Relaxed structures: Im-3m Na(111) on P63/mmc NiSb(0001)

3 cells of Na(111) on 7 of NiSb(0001), with [1-21] along [5-4-10]; the film is strained by +1.1% and +1.1% in the plane and −0.4% along its normal. The learned potential PET-MAD placed the film on the substrate, for up to three pairs of terminations. DFT then relaxed up to 6 Å on each side of the interface, with the rest of the substrate held and the rest of the film rigid, and the same atoms of each slab alone.

The interface (Na30Ni35Sb35), relaxed in r2SCAN+rVV10:
100
Lattice="-1.9574 10.171 0 -7.8296 -6.7807 0 0 0 38.4" pbc="T T F"
Ni -5.875 -3.395 7.421
Ni -7.833 -0.004 7.421
Ni -3.918 -0.004 7.421
Ni -5.875 3.386 7.421
Ni -1.96 3.386 7.421
Ni -3.918 6.776 7.421
Ni -1.96 10.167 7.421
Sb -7.833 -2.263 8.372
Sb -3.918 -2.263 8.372
Sb -5.875 1.127 8.372
Sb -1.96 1.127 8.372
Sb -7.833 4.518 8.372
Sb -3.918 4.518 8.372
Sb -1.96 7.908 8.372
Ni -7.828 -6.781 9.832
Ni -5.871 -3.39 9.832
Ni -7.828 0 9.832
Ni -3.913 0 9.832
Ni -5.871 3.391 9.832
Ni -1.956 3.391 9.832
Ni -3.913 6.781 9.832
Sb -7.828 -4.52 11.051
Sb -5.871 -1.129 11.051
Sb -1.956 -1.129 11.051
Sb -7.828 2.261 11.051
Sb -3.913 2.261 11.051
Sb -5.87 5.651 11.051
Sb -1.956 5.651 11.051
Ni -5.872 -3.39 12.329
Ni -7.83 0 12.329
Ni -3.915 0 12.329
Ni 0 0 12.329
Ni -5.872 3.39 12.329
Ni -1.957 3.39 12.329
Ni -3.915 6.781 12.329
Sb -7.83 -2.26 13.604
Sb -3.915 -2.26 13.604
Sb -5.872 1.13 13.604
Sb -1.957 1.13 13.604
Sb -7.83 4.521 13.604
Sb -3.915 4.521 13.604
Sb -1.957 7.911 13.604
Ni -5.862 -3.398 14.863
Ni -7.831 -0.007 14.864
Ni -3.911 0.001 14.863
Ni -9.782 3.384 14.857
Ni -5.866 3.384 14.87
Ni -1.954 3.387 14.868
Ni -3.914 6.775 14.868
Sb -7.828 -4.523 16.174
Sb -5.867 -1.137 16.176
Sb -1.951 -1.142 16.174
Sb -7.817 2.254 16.178
Sb -3.909 2.258 16.189
Sb -5.862 5.635 16.19
Sb -1.958 5.641 16.189
Ni -7.829 -6.778 17.402
Ni -5.876 -3.406 17.418
Ni -7.839 -0.004 17.422
Ni -3.906 -0.001 17.418
Ni -5.868 3.385 17.445
Ni -1.973 3.391 17.439
Ni -3.918 6.765 17.438
Sb -7.821 -2.271 18.613
Sb -3.924 -2.258 18.604
Sb -5.873 1.103 18.619
Sb -1.929 1.127 18.629
Sb -7.842 4.5 18.636
Sb -1.968 7.939 18.618
Sb -3.92 4.515 18.695
Na -7.935 -0.023 20.727
Na -3.856 0.029 20.748
Na -5.821 -3.405 20.76
Na -3.954 6.961 20.804
Na -5.991 3.232 20.859
Na -1.819 3.373 20.867
Na -7.833 -6.752 20.963
Na -5.92 -0.875 23.249
Na -4.043 4.675 23.176
Na -1.566 7.567 23.915
Na -5.775 -4.806 23.972
Na -2.773 1.211 23.966
Na -2.969 -2.26 24.925
Na -0.793 3.959 24.936
Na -6.355 2.323 25.04
Na -5.981 -0.952 26.386
Na -0.109 0.178 26.386
Na -4.023 4.698 26.386
Na -5.329 -4.343 27.62
Na -3.372 1.308 27.62
Na -1.414 6.958 27.62
Na -2.722 -2.085 28.936
Na -6.637 2.435 28.936
Na -0.764 3.565 28.936
Na -5.987 -0.958 29.906
Na -0.115 0.172 29.906
Na -4.03 4.692 29.906
Na -5.336 -4.357 31.056
Na -3.378 1.293 31.056
Na -1.421 6.944 31.056

The strained slab of Im-3m Na(111) alone (Na30), relaxed in r2SCAN+rVV10:
30
Lattice="-1.9574 10.171 0 -7.8296 -6.7807 0 0 0 24" pbc="T T F"
Na -8.469 -3.385 6.773
Na -6.512 2.265 6.773
Na -4.555 7.916 6.773
Na -5.209 -4.511 8.027
Na -9.124 0.01 8.027
Na -3.252 1.14 8.027
Na -5.863 -1.126 8.903
Na -9.778 3.394 8.903
Na -3.906 4.524 8.903
Na -8.476 -3.388 10.25
Na -6.518 2.262 10.25
Na -4.561 7.913 10.25
Na -9.131 0 11.537
Na -3.259 1.13 11.537
Na -7.174 5.651 11.537
Na -5.868 -1.13 12.557
Na -9.783 3.39 12.557
Na -3.911 4.52 12.557
Na -8.478 -3.39 13.791
Na -6.52 2.261 13.791
Na -4.563 7.911 13.791
Na -9.128 0.003 15.107
Na -3.255 1.133 15.107
Na -7.17 5.653 15.107
Na -5.861 -1.125 16.077
Na -9.776 3.396 16.077
Na -3.904 4.526 16.077
Na -8.463 -3.385 17.227
Na -6.505 2.266 17.227
Na -4.548 7.916 17.227

The interface (Na30Ni35Sb35), relaxed in r2SCAN+rVV10:
100
Lattice="-1.9574 10.171 0 -7.8296 -6.7807 0 0 0 35.84" pbc="T T F"
Sb -7.829 -2.263 6.633
Sb -3.914 -2.263 6.633
Sb -5.872 1.128 6.633
Sb -1.957 1.128 6.633
Sb -7.829 4.518 6.633
Sb -3.914 4.518 6.633
Sb -1.957 7.908 6.633
Ni -5.87 -3.392 7.851
Ni -7.828 -0.001 7.851
Ni -3.913 -0.001 7.851
Ni -9.785 3.389 7.851
Ni -5.87 3.389 7.851
Ni -1.956 3.389 7.851
Ni -3.913 6.779 7.851
Sb -7.827 -4.52 9.045
Sb -5.87 -1.13 9.045
Sb -1.955 -1.13 9.045
Sb -7.827 2.261 9.045
Sb -3.913 2.261 9.045
Sb -5.87 5.651 9.045
Sb -1.955 5.651 9.045
Ni -5.874 -3.392 10.391
Ni -7.831 -0.001 10.391
Ni -3.916 -0.001 10.391
Ni -0.001 -0.001 10.391
Ni -5.874 3.389 10.391
Ni -1.959 3.389 10.391
Ni -3.916 6.779 10.391
Sb -7.83 -2.26 11.637
Sb -3.915 -2.26 11.637
Sb -5.872 1.13 11.637
Sb -1.957 1.13 11.637
Sb -7.83 4.521 11.637
Sb -3.915 4.521 11.637
Sb -1.957 7.911 11.637
Ni -5.872 -3.39 12.912
Ni -7.83 0 12.912
Ni -3.915 0 12.912
Ni 0 0 12.912
Ni -5.872 3.39 12.912
Ni -1.957 3.39 12.912
Ni -3.915 6.781 12.912
Sb -7.82 -4.55 14.216
Sb -5.877 -1.126 14.24
Sb -1.935 -1.11 14.223
Sb -3.959 2.241 14.162
Sb -7.87 2.268 14.231
Sb -1.923 5.62 14.161
Sb -5.869 5.704 14.165
Ni -3.893 0.018 15.444
Ni -2.009 3.243 15.391
Ni -5.967 3.513 15.388
Ni -3.763 6.805 15.393
Ni -5.876 -3.412 15.46
Ni -7.861 0.005 15.466
Ni -0.009 0.011 15.464
Sb -3.913 4.519 16.606
Sb -5.822 1.394 16.748
Sb -8.082 -2.353 16.767
Sb -3.707 -2.439 16.756
Sb -7.842 4.673 17.04
Sb -1.821 7.846 17.039
Sb -2.112 1.027 17.065
Ni -5.901 -2.555 17.805
Ni -7.041 -0.407 17.795
Ni -4.584 -0.435 17.793
Ni -0.005 0.001 17.879
Ni -2.23 3.382 17.895
Ni -5.74 3.617 17.901
Ni -3.777 6.545 17.901
Na -7.819 -4.224 19.327
Na -2.217 -1.285 19.343
Na -7.576 2.083 19.317
Na -3.949 1.641 19.599
Na -6.443 5.945 19.613
Na -1.356 5.942 19.566
Na -3.877 4.558 20.301
Na -5.84 -1.137 20.556
Na -9.779 3.375 21.264
Na -6.208 2.622 22.355
Na -1.054 3.48 22.365
Na -4.422 7.496 22.383
Na -5.45 -4.384 23.345
Na -8.885 0.155 23.288
Na -3.24 0.856 23.326
Na -5.862 -1.126 24.589
Na -9.777 3.394 24.589
Na -3.905 4.524 24.589
Na -8.472 -3.386 25.823
Na -6.514 2.265 25.823
Na -4.557 7.915 25.823
Na -9.121 0.007 27.139
Na -3.249 1.137 27.139
Na -7.164 5.657 27.139
Na -5.855 -1.121 28.109
Na -9.77 3.4 28.109
Na -3.898 4.53 28.109
Na -8.457 -3.381 29.259
Na -6.499 2.269 29.259
Na -4.542 7.92 29.259
